Relaxed structures from a DFT study of the bcc Mo(110) / 15.5 O atoms per nm² / fcc Cu(111) junction

They can include metastable forms and reference structures, such as a clean host or a free molecule. Learned potentials proposed many of the starting structures, and made any amorphous part.

The stack (Cu70Mo54O12), relaxed in r2SCAN under constraints:
136
Lattice="6.7783 0 0 -0.1807 11.4159 0 0 0 34" pbc="T T F"
Mo 2.149 0.519 6.5
Mo 6.446 1.557 6.5
Mo 3.964 2.595 6.5
Mo 1.483 3.632 6.5
Mo 5.78 4.67 6.5
Mo 3.299 5.708 6.5
Mo 0.818 6.746 6.5
Mo 5.115 7.784 6.5
Mo 2.633 8.821 6.5
Mo 0.152 9.859 6.5
Mo 4.449 10.897 6.5
Mo 0 0 8.729
Mo 4.297 1.038 8.729
Mo 1.816 2.076 8.729
Mo 6.113 3.113 8.729
Mo 3.632 4.151 8.729
Mo 1.15 5.189 8.729
Mo 5.447 6.227 8.729
Mo 2.966 7.265 8.729
Mo 0.485 8.302 8.729
Mo 4.782 9.34 8.729
Mo 2.301 10.378 8.729
Mo 6.443 1.544 10.944
Mo 3.967 2.602 10.918
Mo 1.494 3.638 10.924
Mo 5.798 4.672 10.923
Mo 2.153 0.509 10.97
Mo 3.317 5.732 10.957
Mo 0.829 6.754 10.964
Mo 5.103 7.789 10.954
Mo 2.622 8.826 10.984
Mo 0.143 9.855 10.992
Mo 4.447 10.883 10.975
Mo 6.169 3.13 13.137
Mo 3.692 4.152 13.13
Mo 0.058 0.015 13.217
Mo 4.323 1.025 13.181
Mo 1.857 2.09 13.151
Mo 1.227 5.191 13.168
Mo 5.483 6.247 13.194
Mo 0.446 8.269 13.176
Mo 3.012 7.276 13.26
Mo 4.802 9.338 13.252
Mo 2.333 10.371 13.288
O 1.768 8.642 14.691
Mo 2.236 0.712 15.43
Mo 6.556 1.631 15.434
Mo 4.126 2.75 15.379
Mo 1.66 3.689 15.401
Mo 6.021 4.624 15.392
Mo 3.532 5.624 15.439
O 5.002 9.396 15.426
Mo 4.458 11.265 15.415
Mo 1.133 6.715 15.495
Mo 5.356 7.484 15.451
Mo 0.315 10.049 15.56
O 3.773 1.152 16.687
O 1.285 2.091 16.698
O 5.642 3.046 16.683
O 3.174 3.991 16.717
O 0.727 5.042 16.678
O 5.091 5.927 16.706
O 0.125 8.071 16.732
O 1.773 10.607 16.718
O 6.021 11.413 16.749
O 2.647 6.832 16.761
Cu 6.178 0.601 18.722
Cu 3.756 1.43 18.706
Cu 1.308 2.27 18.692
Cu 5.653 3.11 18.689
Cu 3.214 3.947 18.702
Cu 0.77 4.806 18.688
Cu 5.126 5.633 18.714
Cu 2.685 6.453 18.697
Cu 0.237 7.299 18.69
Cu 1.658 11.193 18.703
Cu 4.583 8.054 18.843
Cu 2.196 8.84 18.81
Cu 6.48 9.63 18.84
Cu 4.087 10.419 18.85
Cu 2.311 1.256 20.728
Cu 6.652 2.07 20.725
Cu 4.214 2.89 20.724
Cu 1.775 3.702 20.716
Cu 6.125 4.51 20.722
Cu 3.688 5.336 20.728
Cu 1.254 6.15 20.725
Cu 4.75 0.462 20.79
Cu 5.625 6.946 20.785
Cu 3.162 7.761 20.822
Cu 0.743 8.585 20.816
Cu 2.636 10.237 20.822
Cu 0.231 11.054 20.789
Cu 5.087 9.41 20.855
Cu 3.31 0.212 22.84
Cu 0.882 1.028 22.828
Cu 5.227 1.846 22.83
Cu 2.791 2.651 22.813
Cu 0.358 3.462 22.813
Cu 4.701 4.277 22.814
Cu 2.266 5.088 22.814
Cu 6.618 5.892 22.829
Cu 4.181 6.711 22.84
Cu 1.736 7.524 22.852
Cu 6.086 8.342 22.857
Cu 3.644 9.167 22.857
Cu 1.212 9.986 22.856
Cu 5.566 10.812 22.851
Cu 6.227 0.775 24.892
Cu 3.793 1.59 24.892
Cu 1.36 2.405 24.892
Cu 5.704 3.221 24.892
Cu 3.271 4.036 24.892
Cu 0.837 4.852 24.892
Cu 5.181 5.667 24.892
Cu 2.748 6.483 24.892
Cu 0.314 7.298 24.892
Cu 4.659 8.113 24.892
Cu 2.225 8.929 24.892
Cu 6.569 9.744 24.892
Cu 4.136 10.56 24.892
Cu 1.702 11.375 24.892
Cu 4.796 0.54 26.958
Cu 2.363 1.355 26.958
Cu 6.707 2.171 26.958
Cu 4.273 2.986 26.958
Cu 1.84 3.802 26.958
Cu 6.184 4.617 26.958
Cu 3.751 5.432 26.958
Cu 1.317 6.248 26.958
Cu 5.661 7.063 26.958
Cu 3.228 7.879 26.958
Cu 0.794 8.694 26.958
Cu 5.139 9.509 26.958
Cu 2.705 10.325 26.958
Cu 0.271 11.14 26.958

The stack (Cu70Mo54O12), relaxed in r2SCAN under constraints:
136
Lattice="6.7783 0 0 -0.1807 11.4159 0 0 0 34" pbc="T T F"
Mo 2.149 0.519 6.5
Mo 6.446 1.557 6.5
Mo 3.964 2.595 6.5
Mo 1.483 3.632 6.5
Mo 5.78 4.67 6.5
Mo 3.299 5.708 6.5
Mo 0.818 6.746 6.5
Mo 5.115 7.784 6.5
Mo 2.633 8.821 6.5
Mo 0.152 9.859 6.5
Mo 4.449 10.897 6.5
Mo 0 0 8.729
Mo 4.297 1.038 8.729
Mo 1.816 2.076 8.729
Mo 6.113 3.113 8.729
Mo 3.632 4.151 8.729
Mo 1.15 5.189 8.729
Mo 5.447 6.227 8.729
Mo 2.966 7.265 8.729
Mo 0.485 8.302 8.729
Mo 4.782 9.34 8.729
Mo 2.301 10.378 8.729
Mo 2.146 0.512 10.918
Mo 6.449 1.569 10.943
Mo 0.134 9.857 10.923
Mo 4.438 10.891 10.924
Mo 3.96 2.605 10.969
Mo 1.485 3.646 10.974
Mo 5.79 4.675 10.992
Mo 3.311 5.703 10.984
Mo 0.83 6.741 10.954
Mo 5.104 7.776 10.964
Mo 2.616 8.798 10.957
Mo 2.241 10.378 13.13
Mo 6.542 11.4 13.138
Mo 4.256 1.023 13.15
Mo 1.79 2.089 13.179
Mo 6.055 3.099 13.216
Mo 5.487 6.261 13.177
Mo 0.45 8.282 13.195
Mo 4.706 9.338 13.169
Mo 3.598 4.159 13.286
Mo 1.13 5.192 13.252
Mo 2.921 7.254 13.262
O 4.164 5.89 14.692
Mo 1.986 0.364 15.379
Mo 6.335 1.484 15.432
Mo 3.877 2.402 15.428
Mo 1.474 3.265 15.412
O 0.93 5.135 15.426
Mo 2.4 8.906 15.442
Mo -0.09 9.905 15.393
Mo 4.272 10.841 15.402
Mo 0.576 7.046 15.453
Mo 4.799 7.815 15.498
Mo 5.617 4.481 15.558
O 0.47 0.069 16.682
O 4.828 1.025 16.696
O 2.339 1.963 16.685
O 6.688 3.118 16.746
O 4.157 3.924 16.715
O 5.807 6.459 16.736
O 0.841 8.603 16.709
O 5.204 9.489 16.68
O 2.757 10.54 16.718
O 3.285 7.698 16.766
Cu 0.455 0.017 18.687
Cu 4.801 0.856 18.69
Cu 2.36 1.696 18.703
Cu 6.711 2.53 18.715
Cu 4.265 3.348 18.694
Cu 5.689 7.239 18.694
Cu 3.246 8.092 18.699
Cu 0.81 8.909 18.714
Cu 5.159 9.733 18.688
Cu 2.713 10.596 18.7
Cu 1.837 4.121 18.849
Cu 6.215 4.908 18.841
Cu 3.719 5.698 18.803
Cu 1.341 6.485 18.844
Cu 3.367 0.575 20.726
Cu 0.931 1.398 20.732
Cu 5.279 2.213 20.733
Cu 6.153 8.733 20.735
Cu 3.718 9.553 20.725
Cu 1.272 10.372 20.727
Cu 5.618 11.179 20.716
Cu 2.873 3.006 20.787
Cu 0.415 3.832 20.838
Cu 4.764 4.656 20.816
Cu 6.672 6.31 20.836
Cu 4.258 7.124 20.779
Cu 1.825 7.948 20.789
Cu 2.345 5.481 20.854
Cu 0.451 0.003 22.822
Cu 4.796 0.817 22.821
Cu 2.363 1.624 22.835
Cu 6.706 2.436 22.845
Cu 3.239 8.17 22.844
Cu 0.794 8.984 22.837
Cu 5.142 9.795 22.822
Cu 2.706 10.604 22.821
Cu 4.284 3.257 22.85
Cu 1.854 4.074 22.86
Cu 6.195 4.899 22.867
Cu 3.77 5.721 22.862
Cu 1.328 6.539 22.863
Cu 5.667 7.36 22.857
Cu 1.885 0.246 24.9
Cu 6.23 1.061 24.9
Cu 3.796 1.876 24.9
Cu 1.362 2.692 24.9
Cu 5.707 3.507 24.9
Cu 3.273 4.323 24.9
Cu 0.839 5.138 24.9
Cu 5.184 5.954 24.9
Cu 2.75 6.769 24.9
Cu 0.316 7.584 24.9
Cu 4.661 8.4 24.9
Cu 2.227 9.215 24.9
Cu 6.572 10.031 24.9
Cu 4.138 10.846 24.9
Cu 3.316 0.48 26.965
Cu 0.882 1.296 26.965
Cu 5.227 2.111 26.965
Cu 2.793 2.927 26.965
Cu 0.359 3.742 26.965
Cu 4.704 4.557 26.965
Cu 2.27 5.373 26.965
Cu 6.615 6.188 26.965
Cu 4.181 7.004 26.965
Cu 1.747 7.819 26.965
Cu 6.092 8.635 26.965
Cu 3.658 9.45 26.965
Cu 1.224 10.265 26.965
Cu 5.569 11.081 26.965

The stack (Cu67Mo55O12), relaxed in r2SCAN under constraints:
134
Lattice="6.7783 0 0 -0.1807 11.4159 0 0 0 34" pbc="T T F"
Mo 2.149 0.519 6.5
Mo 6.446 1.557 6.5
Mo 3.964 2.595 6.5
Mo 1.483 3.632 6.5
Mo 5.78 4.67 6.5
Mo 3.299 5.708 6.5
Mo 0.818 6.746 6.5
Mo 5.115 7.784 6.5
Mo 2.633 8.821 6.5
Mo 0.152 9.859 6.5
Mo 4.449 10.897 6.5
Mo 0 0 8.729
Mo 4.297 1.038 8.729
Mo 1.816 2.076 8.729
Mo 6.113 3.113 8.729
Mo 3.632 4.151 8.729
Mo 1.15 5.189 8.729
Mo 5.447 6.227 8.729
Mo 2.966 7.265 8.729
Mo 0.485 8.302 8.729
Mo 4.782 9.34 8.729
Mo 2.301 10.378 8.729
Mo 6.496 1.555 10.948
Mo 3.962 2.594 10.947
Mo 5.771 4.665 10.945
Mo 3.287 5.712 10.932
Mo 0.8 6.747 10.941
Mo 5.104 7.785 10.941
Mo 2.156 0.515 10.992
Mo 1.473 3.633 10.961
Mo 2.631 8.826 10.954
Mo 0.144 9.86 10.956
Mo 4.455 10.888 10.958
Mo 4.441 1.085 13.112
Mo 6.083 3.124 13.198
Mo 3.584 4.182 13.176
Mo 1.087 5.188 13.173
Mo 5.375 6.236 13.17
Mo 2.899 7.25 13.173
Mo 0.428 8.303 13.184
Mo 4.716 9.357 13.222
Mo 2.217 10.298 13.236
Mo 6.577 11.402 13.245
Mo 1.792 2.067 13.274
O 3.15 1.157 14.6
Mo 5.582 4.687 15.435
Mo 3.081 5.697 15.422
Mo 0.626 6.718 15.414
Mo 4.897 7.708 15.415
Mo 6.259 1.491 15.482
Mo 3.754 2.831 15.482
Mo 1.237 3.665 15.457
Mo 2.426 8.748 15.485
Mo -0.062 9.777 15.519
Mo 4.233 10.714 15.571
Mo 1.847 0.193 15.702
O 4.616 1.207 16.645
O 2.189 2.322 16.713
O 6.49 3.257 16.703
O 4.061 4.402 16.743
O 1.557 5.342 16.702
O 5.876 6.35 16.681
O 3.393 7.319 16.702
O 0.893 8.33 16.735
O 5.181 9.334 16.747
O 0.268 0.006 16.893
O 2.735 10.297 16.917
Cu 4.536 1.707 18.612
Cu 2.11 2.716 18.641
Cu 6.423 3.56 18.658
Cu 3.998 4.462 18.696
Cu 1.535 5.346 18.667
Cu 5.862 6.248 18.661
Cu 3.428 7.122 18.676
Cu 0.968 7.973 18.686
Cu 5.323 8.913 18.701
Cu 2.86 9.69 18.746
Cu 6.394 11.412 18.75
Cu 0.088 5.126 20.644
Cu 1.267 0.27 20.659
Cu 5.598 1.073 20.696
Cu 3.144 1.881 20.675
Cu 0.698 2.675 20.67
Cu 5.012 3.469 20.661
Cu 2.543 4.306 20.658
Cu 4.43 5.963 20.662
Cu 1.992 6.791 20.659
Cu 6.339 7.626 20.666
Cu 3.924 8.463 20.68
Cu 1.517 9.261 20.709
Cu 5.91 10.081 20.727
Cu 3.505 10.915 20.689
Cu 1.681 1.662 22.744
Cu 3.574 3.299 22.749
Cu 1.129 4.108 22.743
Cu 5.468 4.919 22.734
Cu 3.028 5.732 22.733
Cu 0.593 6.542 22.732
Cu 4.94 7.361 22.738
Cu 2.024 10.629 22.747
Cu 6.556 0.031 22.761
Cu 4.117 0.851 22.756
Cu 6.018 2.482 22.753
Cu 2.519 8.168 22.755
Cu 0.094 8.985 22.761
Cu 4.446 9.809 22.763
Cu 2.669 0.604 24.802
Cu 0.235 1.42 24.802
Cu 4.58 2.235 24.802
Cu 2.146 3.05 24.802
Cu 6.491 3.866 24.802
Cu 4.057 4.681 24.802
Cu 1.623 5.497 24.802
Cu 5.968 6.312 24.802
Cu 3.534 7.127 24.802
Cu 1.1 7.943 24.802
Cu 5.445 8.758 24.802
Cu 3.011 9.574 24.802
Cu 0.578 10.389 24.802
Cu 4.922 11.205 24.802
Cu 1.238 0.369 26.867
Cu 5.583 1.185 26.867
Cu 3.149 2 26.867
Cu 0.715 2.816 26.867
Cu 5.06 3.631 26.867
Cu 2.626 4.446 26.867
Cu 0.192 5.262 26.867
Cu 4.537 6.077 26.867
Cu 2.103 6.893 26.867
Cu 6.448 7.708 26.867
Cu 4.014 8.524 26.867
Cu 1.58 9.339 26.867
Cu 5.925 10.154 26.867
Cu 3.491 10.97 26.867

The stack (Cu70Mo55O12), relaxed in r2SCAN under constraints:
137
Lattice="6.7783 0 0 -0.1807 11.4159 0 0 0 34" pbc="T T F"
Mo 2.149 0.519 6.5
Mo 6.446 1.557 6.5
Mo 3.964 2.595 6.5
Mo 1.483 3.632 6.5
Mo 5.78 4.67 6.5
Mo 3.299 5.708 6.5
Mo 0.818 6.746 6.5
Mo 5.115 7.784 6.5
Mo 2.633 8.821 6.5
Mo 0.152 9.859 6.5
Mo 4.449 10.897 6.5
Mo 0 0 8.729
Mo 4.297 1.038 8.729
Mo 1.816 2.076 8.729
Mo 6.113 3.113 8.729
Mo 3.632 4.151 8.729
Mo 1.15 5.189 8.729
Mo 5.447 6.227 8.729
Mo 2.966 7.265 8.729
Mo 0.485 8.302 8.729
Mo 4.782 9.34 8.729
Mo 2.301 10.378 8.729
Mo 2.16 0.515 10.94
Mo 5.12 7.77 10.95
Mo 2.636 8.806 10.939
Mo 0.155 9.851 10.933
Mo 4.456 10.89 10.922
Mo 6.44 1.555 10.955
Mo 3.956 2.598 10.96
Mo 1.489 3.638 10.979
Mo 5.788 4.67 10.964
Mo 3.295 5.701 10.978
Mo 0.814 6.737 10.964
Mo 4.274 1.048 13.204
Mo 1.747 2.054 13.186
Mo 6.056 3.129 13.206
Mo 3.669 4.178 13.219
Mo 1.09 5.206 13.238
Mo 5.427 6.22 13.244
Mo 2.94 7.266 13.212
Mo 0.461 8.304 13.183
Mo 4.761 9.334 13.153
Mo 2.282 10.375 13.151
Mo 6.57 11.411 13.162
O 3.075 4.01 15.171
Mo 2.07 0.435 15.438
Mo 6.37 1.403 15.434
Mo 3.952 2.269 15.445
Mo 1.191 3.475 15.395
Mo 2.519 8.843 15.42
Mo 0.059 9.834 15.406
Mo 4.346 10.761 15.399
Mo 0.718 6.783 15.507
Mo 5.005 7.836 15.461
Mo 5.732 4.87 15.635
Mo 3.222 5.933 15.639
O 0.553 0.036 16.699
O 4.851 0.963 16.696
O 2.377 2.034 16.738
O 6.512 3.138 16.679
O 1.003 8.526 16.702
O 5.326 9.505 16.71
O 2.832 10.475 16.698
O 5.989 6.61 16.808
O 3.486 7.618 16.779
O 1.67 5.652 16.91
O 4.267 4.805 17.058
Cu 4.915 0.76 18.724
Cu 2.476 1.596 18.712
Cu 0.962 8.813 18.716
Cu 5.294 9.655 18.717
Cu 2.843 10.495 18.71
Cu 0.396 11.341 18.709
Cu 0.034 2.411 18.758
Cu 4.391 3.19 18.847
Cu 1.499 6.345 18.804
Cu 5.857 7.169 18.784
Cu 3.407 7.99 18.766
Cu 1.961 3.973 18.91
Cu 3.94 5.556 18.861
Cu 6.338 4.771 18.96
Cu 1.416 10.251 20.742
Cu 5.759 11.067 20.748
Cu 3.499 0.464 20.75
Cu 1.074 1.275 20.763
Cu 5.422 2.086 20.807
Cu 4.398 6.998 20.823
Cu 1.956 7.814 20.787
Cu 6.297 8.63 20.768
Cu 3.857 9.442 20.759
Cu 2.989 2.894 20.857
Cu 0.558 3.711 20.899
Cu 4.896 4.541 20.918
Cu 2.488 5.374 20.878
Cu 0.058 6.197 20.871
Cu 2.092 0.222 22.852
Cu 6.437 1.033 22.862
Cu 4.003 1.842 22.881
Cu 1.565 2.654 22.898
Cu 5.905 3.474 22.912
Cu 3.465 4.297 22.917
Cu 1.041 5.122 22.911
Cu 5.388 5.948 22.909
Cu 2.956 6.768 22.895
Cu 0.526 7.586 22.883
Cu 4.87 8.396 22.867
Cu 2.436 9.208 22.857
Cu 0.002 10.02 22.853
Cu 4.345 10.831 22.852
Cu 5.007 0.805 24.94
Cu 2.573 1.62 24.94
Cu 0.14 2.436 24.94
Cu 4.484 3.251 24.94
Cu 2.051 4.066 24.94
Cu 6.395 4.882 24.94
Cu 3.961 5.697 24.94
Cu 1.528 6.513 24.94
Cu 5.872 7.328 24.94
Cu 3.439 8.143 24.94
Cu 1.005 8.959 24.94
Cu 5.349 9.774 24.94
Cu 2.916 10.59 24.94
Cu 0.482 11.405 24.94
Cu 3.576 0.57 27.005
Cu 1.143 1.385 27.005
Cu 5.487 2.201 27.005
Cu 3.053 3.016 27.005
Cu 0.62 3.832 27.005
Cu 4.964 4.647 27.005
Cu 2.531 5.462 27.005
Cu 0.097 6.278 27.005
Cu 4.441 7.093 27.005
Cu 2.008 7.909 27.005
Cu 6.352 8.724 27.005
Cu 3.919 9.54 27.005
Cu 1.485 10.355 27.005
Cu 5.829 11.17 27.005

The stack (Cu67Mo55O12), relaxed in r2SCAN under constraints:
134
Lattice="6.7783 0 0 -0.1807 11.4159 0 0 0 34" pbc="T T F"
Mo 2.149 0.519 6.5
Mo 6.446 1.557 6.5
Mo 3.964 2.595 6.5
Mo 1.483 3.632 6.5
Mo 5.78 4.67 6.5
Mo 3.299 5.708 6.5
Mo 0.818 6.746 6.5
Mo 5.115 7.784 6.5
Mo 2.633 8.821 6.5
Mo 0.152 9.859 6.5
Mo 4.449 10.897 6.5
Mo 0 0 8.729
Mo 4.297 1.038 8.729
Mo 1.816 2.076 8.729
Mo 6.113 3.113 8.729
Mo 3.632 4.151 8.729
Mo 1.15 5.189 8.729
Mo 5.447 6.227 8.729
Mo 2.966 7.265 8.729
Mo 0.485 8.302 8.729
Mo 4.782 9.34 8.729
Mo 2.301 10.378 8.729
Mo 1.481 3.626 10.947
Mo 5.778 4.665 10.943
Mo 3.299 5.706 10.941
Mo 0.818 6.745 10.942
Mo 5.117 7.785 10.945
Mo 2.636 8.824 10.95
Mo 2.148 0.515 10.959
Mo 6.444 1.55 10.957
Mo 3.961 2.588 10.952
Mo 0.154 9.861 10.955
Mo 4.45 10.896 10.959
Mo 4.256 1.029 13.222
Mo 1.775 2.061 13.213
Mo 6.07 3.101 13.194
Mo 3.589 4.139 13.181
Mo 1.11 5.181 13.172
Mo 5.409 6.224 13.172
Mo 2.929 7.265 13.174
Mo 0.449 8.305 13.188
Mo 4.745 9.346 13.206
Mo 2.263 10.382 13.219
Mo 6.563 11.413 13.224
Mo 3.815 2.545 15.445
Mo 1.34 3.584 15.418
Mo 5.639 4.622 15.4
Mo 3.161 5.659 15.389
Mo 0.682 6.698 15.393
Mo 4.982 7.736 15.406
Mo 2.5 8.768 15.424
Mo 2.009 0.468 15.512
Mo 6.302 1.506 15.467
Mo 0.019 9.814 15.457
Mo 4.307 10.85 15.481
O 1.631 5.295 16.648
O 5.934 6.311 16.648
O 4.762 1.176 16.736
O 2.271 2.223 16.72
O 6.581 3.242 16.682
O 4.107 4.276 16.662
O 3.457 7.327 16.653
O 0.974 8.359 16.681
O 5.274 9.39 16.711
O 2.779 10.404 16.724
O 0.443 0.087 16.754
Cu 6.706 0.036 18.646
Cu 6.508 3.507 18.643
Cu 4.089 4.448 18.631
Cu 1.632 5.314 18.621
Cu 5.954 6.269 18.615
Cu 3.499 7.209 18.625
Cu 1.072 8.035 18.634
Cu 5.393 8.981 18.641
Cu 4.65 1.722 18.669
Cu 2.178 2.695 18.655
Cu 2.87 9.905 18.651
O 2.956 0.557 19.247
Cu 1.392 0.297 20.572
Cu 5.133 3.52 20.644
Cu 2.669 4.353 20.628
Cu 0.204 5.177 20.606
Cu 4.545 6.001 20.605
Cu 2.114 6.817 20.606
Cu 6.458 7.653 20.61
Cu 4.054 8.492 20.627
Cu 5.805 1.113 20.691
Cu 3.281 1.954 20.735
Cu 0.807 2.757 20.694
Cu 1.658 9.254 20.681
Cu 6.082 10.103 20.666
Cu 3.715 10.916 20.678
Cu 6.716 0.052 22.714
Cu 4.269 0.877 22.743
Cu 1.806 1.691 22.727
Cu 6.147 2.521 22.742
Cu 3.704 3.337 22.726
Cu 1.264 4.155 22.723
Cu 5.603 4.962 22.703
Cu 3.168 5.777 22.698
Cu 0.734 6.581 22.694
Cu 5.084 7.395 22.701
Cu 2.664 8.203 22.722
Cu 0.239 9.01 22.727
Cu 4.589 9.839 22.716
Cu 2.166 10.66 22.706
Cu 2.81 0.64 24.774
Cu 0.376 1.455 24.774
Cu 4.721 2.27 24.774
Cu 2.287 3.086 24.774
Cu 6.632 3.901 24.774
Cu 4.198 4.717 24.774
Cu 1.764 5.532 24.774
Cu 6.109 6.348 24.774
Cu 3.675 7.163 24.774
Cu 1.241 7.978 24.774
Cu 5.586 8.794 24.774
Cu 3.152 9.609 24.774
Cu 0.719 10.425 24.774
Cu 5.063 11.24 24.774
Cu 1.379 0.405 26.839
Cu 5.724 1.22 26.839
Cu 3.29 2.036 26.839
Cu 0.856 2.851 26.839
Cu 5.201 3.667 26.839
Cu 2.767 4.482 26.839
Cu 0.334 5.297 26.839
Cu 4.678 6.113 26.839
Cu 2.244 6.928 26.839
Cu 6.589 7.744 26.839
Cu 4.155 8.559 26.839
Cu 1.721 9.374 26.839
Cu 6.066 10.19 26.839
Cu 3.632 11.005 26.839

The stack (Cu67Mo55O12), relaxed in r2SCAN under constraints:
134
Lattice="6.7783 0 0 -0.1807 11.4159 0 0 0 34" pbc="T T F"
Mo 2.149 0.519 6.5
Mo 6.446 1.557 6.5
Mo 3.964 2.595 6.5
Mo 1.483 3.632 6.5
Mo 5.78 4.67 6.5
Mo 3.299 5.708 6.5
Mo 0.818 6.746 6.5
Mo 5.115 7.784 6.5
Mo 2.633 8.821 6.5
Mo 0.152 9.859 6.5
Mo 4.449 10.897 6.5
Mo 0 0 8.729
Mo 4.297 1.038 8.729
Mo 1.816 2.076 8.729
Mo 6.113 3.113 8.729
Mo 3.632 4.151 8.729
Mo 1.15 5.189 8.729
Mo 5.447 6.227 8.729
Mo 2.966 7.265 8.729
Mo 0.485 8.302 8.729
Mo 4.782 9.34 8.729
Mo 2.301 10.378 8.729
Mo 6.433 1.56 10.942
Mo 3.946 2.592 10.948
Mo 1.471 3.629 10.944
Mo 5.776 4.669 10.949
Mo 3.292 5.706 10.948
Mo 0.823 6.735 10.947
Mo 2.686 8.825 10.943
Mo 0.152 9.864 10.947
Mo 2.14 0.516 10.956
Mo 5.124 7.782 10.983
Mo 4.441 10.902 10.967
Mo 0.632 8.345 13.088
Mo 6.733 0.041 13.199
Mo 4.234 1.039 13.202
Mo 1.744 2.082 13.194
Mo 6.046 3.093 13.186
Mo 3.571 4.143 13.185
Mo 1.085 5.194 13.202
Mo 5.366 6.142 13.213
Mo 2.949 7.247 13.214
Mo 2.269 10.399 13.212
Mo 4.753 9.341 13.265
O 6.13 8.451 14.569
Mo 3.771 2.562 15.449
Mo 1.268 3.558 15.428
Mo 1.942 0.542 15.494
Mo 6.225 1.547 15.479
Mo 5.572 4.595 15.463
Mo 3.08 5.634 15.487
Mo 0.605 6.576 15.508
Mo 2.441 8.745 15.454
Mo -0.061 10.11 15.49
Mo 4.194 10.936 15.49
Mo 4.795 7.489 15.632
O 0.79 8.418 16.597
O 2.241 2.224 16.733
O 6.54 3.208 16.725
O 4.042 4.223 16.726
O 1.546 5.227 16.718
O 5.138 9.53 16.685
O 2.661 10.479 16.719
O 0.416 0.224 16.807
O 4.699 1.198 16.767
O 5.877 6.189 16.841
O 3.249 7.283 16.852
Cu 0.552 8.52 18.599
Cu 4.912 9.468 18.634
Cu 4.772 1.424 18.707
Cu 2.308 2.398 18.687
Cu 6.653 3.307 18.684
Cu 4.212 4.123 18.684
Cu 1.781 5.096 18.691
Cu 6.112 5.957 18.733
Cu 2.989 7.615 18.725
Cu 2.459 10.277 18.666
Cu 0.037 11.293 18.72
Cu 1.939 8.833 20.633
Cu 6.299 9.67 20.62
Cu 3.849 10.483 20.646
Cu 5.879 0.682 20.728
Cu 3.405 1.491 20.704
Cu 0.943 2.289 20.682
Cu 5.267 3.098 20.665
Cu 2.813 3.925 20.66
Cu 0.388 4.756 20.667
Cu 4.749 5.567 20.68
Cu 2.372 6.375 20.71
Cu -0.017 7.223 20.675
Cu 4.376 8.033 20.652
Cu 1.405 11.29 20.696
Cu -0.022 3.365 22.746
Cu 4.319 4.181 22.745
Cu 6.243 5.823 22.744
Cu 3.823 6.642 22.747
Cu 5.749 8.269 22.739
Cu 3.316 9.077 22.74
Cu 0.887 9.883 22.74
Cu 5.232 10.693 22.748
Cu 2.981 0.094 22.752
Cu 0.536 0.912 22.763
Cu 4.866 1.734 22.765
Cu 2.419 2.548 22.756
Cu 1.888 4.997 22.751
Cu 1.396 7.456 22.753
Cu 4.385 0.344 24.803
Cu 1.951 1.16 24.803
Cu 6.296 1.975 24.803
Cu 3.862 2.791 24.803
Cu 1.428 3.606 24.803
Cu 5.773 4.422 24.803
Cu 3.339 5.237 24.803
Cu 0.905 6.052 24.803
Cu 5.25 6.868 24.803
Cu 2.816 7.683 24.803
Cu 0.382 8.499 24.803
Cu 4.727 9.314 24.803
Cu 2.293 10.129 24.803
Cu -0.141 10.945 24.803
Cu 5.816 0.579 26.869
Cu 3.382 1.395 26.869
Cu 0.948 2.21 26.869
Cu 5.293 3.025 26.869
Cu 2.859 3.841 26.869
Cu 0.425 4.656 26.869
Cu 4.77 5.472 26.869
Cu 2.336 6.287 26.869
Cu -0.098 7.103 26.869
Cu 4.247 7.918 26.869
Cu 1.813 8.733 26.869
Cu 6.158 9.549 26.869
Cu 3.724 10.364 26.869
Cu 1.29 11.18 26.869
